Relaxed point defects in PbBi2Te4 (R-3m)

Each is one defect in a periodic cell, named by the atoms that it adds and removes. Nearby atoms may have rearranged, and its site needn't be the most stable one. Unless it was free, the lattice is the bulk crystal's, which may come from another functional.

Pb in place of one Te atom (Bi14Pb8Te27, charge -1, atomic moments summing to 0.6 μB), relaxed in r2SCAN+rVV10:
49
Lattice="-11.1121 -3.8493 0 -8.8897 7.6987 0 -2.2224 -1.2831 -14.1612" pbc="T T T"
Pb -6.62 -1.268 -14.153
Pb -15.602 -1.282 -14.12
Pb -11.125 -1.339 -14.137
Pb -13.34 2.535 -14.145
Pb -17.775 2.586 -14.112
Te -17.784 -0.023 -12.294
Te -13.332 0.024 -12.278
Te -8.881 -0.004 -12.266
Te -4.418 -0.005 -12.272
Te -15.571 3.846 -12.299
Te -11.123 3.858 -12.297
Te -11.139 -3.865 -12.241
Bi -8.861 -2.586 -10.293
Bi -15.553 1.315 -10.284
Bi -11.105 1.31 -10.292
Bi -6.629 1.282 -10.29
Bi -13.327 -2.607 -10.022
Bi -8.971 5.145 -10.006
Bi -13.221 5.191 -10.023
Te -6.665 -1.262 -8.592
Te -15.562 -1.219 -8.583
Te -11.053 -1.233 -8.605
Te -8.851 2.531 -8.583
Te -17.739 2.58 -8.583
Te -13.321 2.562 -8.582
Pb -11.078 6.453 -8.142
Te -11.146 3.875 -5.656
Te -11.114 -3.87 -5.612
Te -13.371 -0.033 -5.627
Te -8.91 -0.027 -5.618
Te -4.456 -0.04 -5.633
Te -15.596 3.827 -5.62
Te -6.709 3.812 -5.613
Bi -13.353 -2.592 -3.955
Bi -15.575 1.277 -3.95
Bi -11.149 1.251 -3.966
Bi -8.881 -2.541 -3.925
Bi -6.707 1.286 -3.94
Bi -13.362 5.106 -3.949
Bi -8.9 5.124 -3.945
Te -11.108 -1.251 -1.991
Te -6.676 -1.288 -1.963
Te -8.904 2.548 -1.989
Te -17.788 2.559 -1.977
Te -13.351 2.553 -1.999
Te -4.451 2.552 -1.975
Te -11.118 6.419 -1.973
Pb -6.683 3.874 -0.012
Pb -8.886 7.694 -0.012

Bi in place of one Pb atom (Bi33Pb15Te64, charge +1), relaxed in r2SCAN+rVV10:
112
Lattice="8.8897 -5.1325 -14.1612 0 10.2649 -14.1612 8.8897 5.1325 14.1612" pbc="T T T"
Te 8.889 5.131 -22.634
Te 8.898 2.568 -19.851
Te 6.673 6.417 -19.852
Te 11.123 6.422 -19.848
Bi 8.891 0.018 -18.165
Bi 4.467 7.686 -18.167
Bi 13.32 7.687 -18.163
Bi 6.662 3.841 -18.135
Bi 11.125 3.841 -18.136
Bi 8.891 7.707 -18.136
Te 8.89 -2.608 -16.075
Te 6.669 1.289 -16.125
Te 11.11 1.29 -16.125
Te 4.448 5.14 -16.125
Te 8.891 5.137 -16.121
Te 13.333 5.138 -16.126
Te 2.187 9.009 -16.08
Te 6.667 8.985 -16.125
Te 11.111 8.983 -16.126
Te 15.603 9.01 -16.071
Pb 6.656 -1.266 -14.161
Pb 11.123 -1.261 -14.16
Pb 4.445 2.567 -14.161
Pb 8.89 2.571 -14.158
Pb 2.235 6.399 -14.16
Pb 6.672 6.415 -14.159
Pb 11.111 6.413 -14.157
Pb 13.313 10.261 -14.162
Te 8.889 -0.001 -12.199
Te 6.668 3.845 -12.197
Te 11.115 3.845 -12.196
Te 4.449 7.697 -12.2
Te 8.892 7.696 -12.197
Te 13.337 7.691 -12.198
Bi 8.884 -2.552 -10.167
Bi 6.669 1.295 -10.173
Bi 11.105 1.293 -10.174
Bi 4.453 5.139 -10.174
Bi 8.889 5.136 -10.169
Bi 13.326 5.135 -10.172
Bi 2.231 8.979 -10.168
Bi 6.672 8.979 -10.174
Bi 11.109 8.977 -10.173
Bi 15.55 8.98 -10.164
Te 6.658 -1.281 -8.468
Te 11.108 -1.283 -8.473
Te 4.44 2.567 -8.472
Te 8.884 2.566 -8.465
Te 13.328 2.565 -8.47
Te 2.22 6.412 -8.468
Te 6.665 6.414 -8.465
Te 11.107 6.413 -8.465
Te 15.551 6.409 -8.469
Te 4.444 10.263 -8.47
Te 8.886 10.262 -8.472
Te 13.327 10.262 -8.468
Te 4.453 0.002 -5.693
Te 8.894 0.003 -5.69
Te 13.338 0.004 -5.689
Te 2.23 3.857 -5.691
Te 6.674 3.852 -5.696
Te 11.115 3.852 -5.696
Te 15.56 3.853 -5.69
Te 4.453 7.701 -5.689
Te 8.896 7.699 -5.696
Te 13.341 7.699 -5.687
Te 6.673 11.549 -5.687
Te 11.123 11.547 -5.692
Bi 2.231 1.285 -3.997
Bi 6.672 1.288 -3.988
Bi 11.109 1.287 -3.987
Bi 15.551 1.286 -3.992
Bi 4.455 5.131 -3.988
Bi 8.891 5.13 -3.992
Bi 13.327 5.127 -3.986
Bi 6.675 8.973 -3.986
Bi 11.111 8.97 -3.987
Bi 8.898 12.818 -3.994
Te 4.444 2.573 -1.963
Te 8.888 2.57 -1.964
Te 13.332 2.568 -1.961
Te 6.666 6.421 -1.964
Te 11.112 6.42 -1.963
Te 8.892 10.268 -1.962
Bi 0 -0.001 0
Pb 4.467 0.004 0.001
Pb 8.89 0 0
Pb 6.67 3.852 -0.004
Pb 11.109 3.85 -0.002
Pb 4.446 7.699 0
Pb 8.891 7.695 -0.003
Pb 6.658 11.526 0
Te 2.177 1.254 1.91
Te 15.594 1.256 1.918
Te 8.891 12.872 1.916
Te 6.669 1.283 1.964
Te 11.114 1.28 1.964
Te 4.447 5.127 1.965
Te 8.889 5.129 1.96
Te 13.332 5.125 1.964
Te 6.672 8.976 1.965
Te 11.111 8.978 1.964
Bi 4.46 2.579 4.002
Bi 8.89 2.558 3.974
Bi 13.314 2.58 4.007
Bi 6.655 6.424 3.976
Bi 11.119 6.425 3.975
Bi 8.89 10.247 4.006
Te 6.657 3.843 5.687
Te 11.107 3.848 5.692
Te 8.883 7.698 5.691
Te 8.893 5.134 8.474

Te in place of one Pb atom (Bi32Pb15Te65, charge +2), relaxed in r2SCAN+rVV10:
112
Lattice="8.8897 -5.1325 -14.1612 0 10.2649 -14.1612 8.8897 5.1325 14.1612" pbc="T T T"
Te 8.884 5.128 -22.614
Te 8.903 2.572 -19.852
Te 6.683 6.419 -19.855
Te 11.133 6.429 -19.845
Bi 8.896 0.027 -18.174
Bi 4.48 7.68 -18.179
Bi 13.32 7.685 -18.168
Bi 6.663 3.839 -18.127
Bi 11.136 3.841 -18.127
Bi 8.897 7.715 -18.126
Te 6.673 1.283 -16.127
Te 11.107 1.287 -16.128
Te 4.449 5.143 -16.127
Te 8.894 5.136 -16.121
Te 13.336 5.14 -16.127
Te 6.662 8.984 -16.127
Te 11.117 8.983 -16.127
Te 8.89 -2.646 -16.042
Te 2.153 9.026 -16.044
Te 15.644 9.032 -16.024
Pb 6.651 -1.26 -14.158
Pb 11.128 -1.252 -14.16
Pb 4.446 2.565 -14.159
Pb 8.89 2.574 -14.155
Pb 2.24 6.391 -14.158
Pb 6.675 6.414 -14.157
Pb 11.109 6.412 -14.153
Pb 13.303 10.261 -14.158
Te 8.888 -0.004 -12.196
Te 6.668 3.845 -12.193
Te 11.115 3.846 -12.192
Te 4.448 7.697 -12.197
Te 8.894 7.695 -12.191
Te 13.34 7.693 -12.192
Bi 8.878 -2.545 -10.151
Bi 6.667 1.3 -10.169
Bi 11.099 1.295 -10.17
Bi 4.456 5.136 -10.171
Bi 8.886 5.134 -10.159
Bi 13.316 5.132 -10.167
Bi 2.234 8.972 -10.153
Bi 6.671 8.971 -10.167
Bi 11.1 8.968 -10.166
Bi 15.539 8.974 -10.147
Te 6.654 -1.284 -8.458
Te 11.103 -1.288 -8.467
Te 4.431 2.562 -8.469
Te 8.878 2.56 -8.457
Te 13.325 2.558 -8.466
Te 2.215 6.409 -8.462
Te 6.657 6.41 -8.456
Te 11.102 6.408 -8.454
Te 15.547 6.406 -8.459
Te 4.436 10.257 -8.463
Te 8.881 10.26 -8.464
Te 13.324 10.259 -8.456
Te 4.457 0.004 -5.701
Te 8.901 0.004 -5.692
Te 13.345 0.007 -5.695
Te 2.233 3.858 -5.699
Te 6.678 3.856 -5.704
Te 11.123 3.853 -5.701
Te 15.566 3.855 -5.697
Te 4.457 7.706 -5.69
Te 8.903 7.703 -5.701
Te 13.349 7.701 -5.687
Te 11.127 11.549 -5.7
Te 6.679 11.552 -5.69
Bi 2.242 1.289 -4.011
Bi 6.681 1.296 -3.992
Bi 11.111 1.292 -3.99
Bi 15.547 1.292 -4.004
Bi 4.465 5.131 -3.99
Bi 8.895 5.13 -3.999
Bi 13.325 5.127 -3.986
Bi 6.683 8.969 -3.987
Bi 11.113 8.964 -3.988
Bi 8.902 12.81 -4.005
Te 4.44 2.57 -1.965
Te 8.887 2.568 -1.967
Te 13.333 2.566 -1.961
Te 6.667 6.418 -1.965
Te 11.113 6.417 -1.964
Te 8.895 10.267 -1.961
Te 0.001 0 0.002
Pb 4.477 0.004 0.001
Pb 8.891 -0.001 0.001
Pb 11.106 3.849 0
Pb 6.672 3.851 -0.004
Pb 4.446 7.698 0.002
Pb 8.891 7.689 -0.001
Pb 6.654 11.516 0.004
Te 2.136 1.23 1.866
Te 15.628 1.237 1.888
Te 8.892 12.909 1.885
Te 6.665 1.28 1.97
Te 11.118 1.28 1.971
Te 4.445 5.124 1.97
Te 8.887 5.125 1.964
Te 13.332 5.12 1.97
Te 6.673 8.977 1.972
Te 11.107 8.979 1.97
Bi 8.884 2.549 3.969
Bi 4.461 2.579 4.01
Bi 13.3 2.583 4.022
Bi 6.645 6.424 3.97
Bi 11.118 6.424 3.97
Bi 8.884 10.238 4.016
Te 6.647 3.835 5.686
Te 11.098 3.844 5.699
Te 8.878 7.692 5.694
Te 8.896 5.135 8.457

Pb in place of one Bi atom (Bi31Pb17Te64, charge -1), relaxed in r2SCAN+rVV10:
112
Lattice="8.8897 -5.1325 -14.1612 0 10.2649 -14.1612 8.8897 5.1325 14.1612" pbc="T T T"
Te 8.888 5.129 -22.619
Te 8.899 2.571 -19.833
Te 6.681 6.415 -19.833
Te 11.119 6.416 -19.834
Bi 8.897 -0.001 -18.136
Bi 6.675 3.846 -18.123
Bi 11.12 3.845 -18.127
Bi 4.456 7.693 -18.135
Bi 8.896 7.697 -18.126
Bi 13.337 7.694 -18.135
Te 8.896 -2.564 -16.115
Te 6.672 1.28 -16.115
Te 11.117 1.283 -16.113
Te 4.447 5.135 -16.112
Te 8.897 5.137 -16.09
Te 13.344 5.138 -16.114
Te 2.228 8.985 -16.114
Te 6.67 8.986 -16.112
Te 11.121 8.988 -16.113
Te 15.565 8.986 -16.115
Pb 0.005 10.264 -14.153
Pb 13.334 10.266 -14.15
Pb 6.669 -1.282 -14.149
Pb 4.453 2.564 -14.136
Pb 8.892 2.576 -14.133
Pb 13.337 2.568 -14.134
Pb 2.228 6.408 -14.149
Pb 6.682 6.408 -14.13
Pb 11.107 6.411 -14.134
Pb 4.455 10.266 -14.149
Pb 8.893 10.262 -14.135
Te 8.894 -0.009 -12.187
Te 6.634 3.821 -12.217
Te 11.147 3.825 -12.213
Te 4.448 7.694 -12.186
Te 8.894 7.735 -12.216
Te 13.342 7.696 -12.187
Bi 8.892 -2.563 -10.159
Pb 8.89 5.135 -10.157
Bi 2.226 8.983 -10.158
Bi 15.559 8.982 -10.159
Bi 6.697 1.292 -10.135
Bi 11.084 1.3 -10.137
Bi 4.472 5.151 -10.136
Bi 13.311 5.156 -10.135
Bi 6.666 8.951 -10.135
Bi 11.12 8.95 -10.131
Te 6.661 -1.297 -8.458
Te 11.112 -1.291 -8.458
Te 4.45 2.563 -8.453
Te 13.325 2.568 -8.453
Te 2.215 6.411 -8.459
Te 15.565 6.413 -8.457
Te 8.888 10.25 -8.451
Te 4.439 10.266 -8.457
Te 13.339 10.265 -8.457
Te 8.883 2.503 -8.423
Te 6.611 6.439 -8.421
Te 11.164 6.444 -8.418
Te 4.456 -0.003 -5.68
Te 8.901 -0.019 -5.678
Te 13.344 0.001 -5.68
Te 6.672 3.847 -5.691
Te 11.124 3.849 -5.692
Te 2.231 3.851 -5.68
Te 15.569 3.852 -5.681
Te 4.437 7.711 -5.679
Te 8.899 7.703 -5.69
Te 13.365 7.712 -5.675
Te 6.675 11.552 -5.68
Te 11.126 11.551 -5.68
Bi 2.233 1.28 -3.981
Bi 6.681 1.28 -3.978
Bi 11.111 1.282 -3.978
Bi 15.561 1.282 -3.98
Bi 4.457 5.134 -3.979
Bi 8.896 5.128 -3.976
Bi 13.335 5.134 -3.98
Bi 6.671 8.972 -3.979
Bi 11.121 8.971 -3.979
Bi 8.897 12.824 -3.98
Te 4.45 2.571 -1.957
Te 8.894 2.581 -1.972
Te 13.341 2.57 -1.958
Te 6.681 6.414 -1.971
Te 11.106 6.411 -1.977
Te 8.895 10.268 -1.958
Pb 6.671 3.849 0.022
Pb 11.119 3.845 0.022
Pb 2.231 3.853 0.012
Pb 8.896 7.698 0.02
Pb 6.67 11.541 0.011
Te 2.226 1.277 1.971
Te 6.669 1.283 1.969
Te 11.116 1.282 1.967
Te 15.562 1.276 1.97
Te 4.45 5.123 1.969
Te 8.894 5.126 1.978
Te 13.333 5.119 1.967
Te 6.677 8.974 1.968
Te 11.112 8.972 1.967
Te 8.895 12.825 1.97
Bi 4.447 2.569 3.999
Bi 8.891 2.555 3.997
Bi 13.333 2.566 3.997
Bi 6.66 6.424 3.995
Bi 11.123 6.422 3.996
Bi 8.894 10.266 3.997
Te 6.665 3.848 5.699
Te 11.109 3.845 5.7
Te 8.887 7.695 5.699
Te 8.9 5.134 8.481
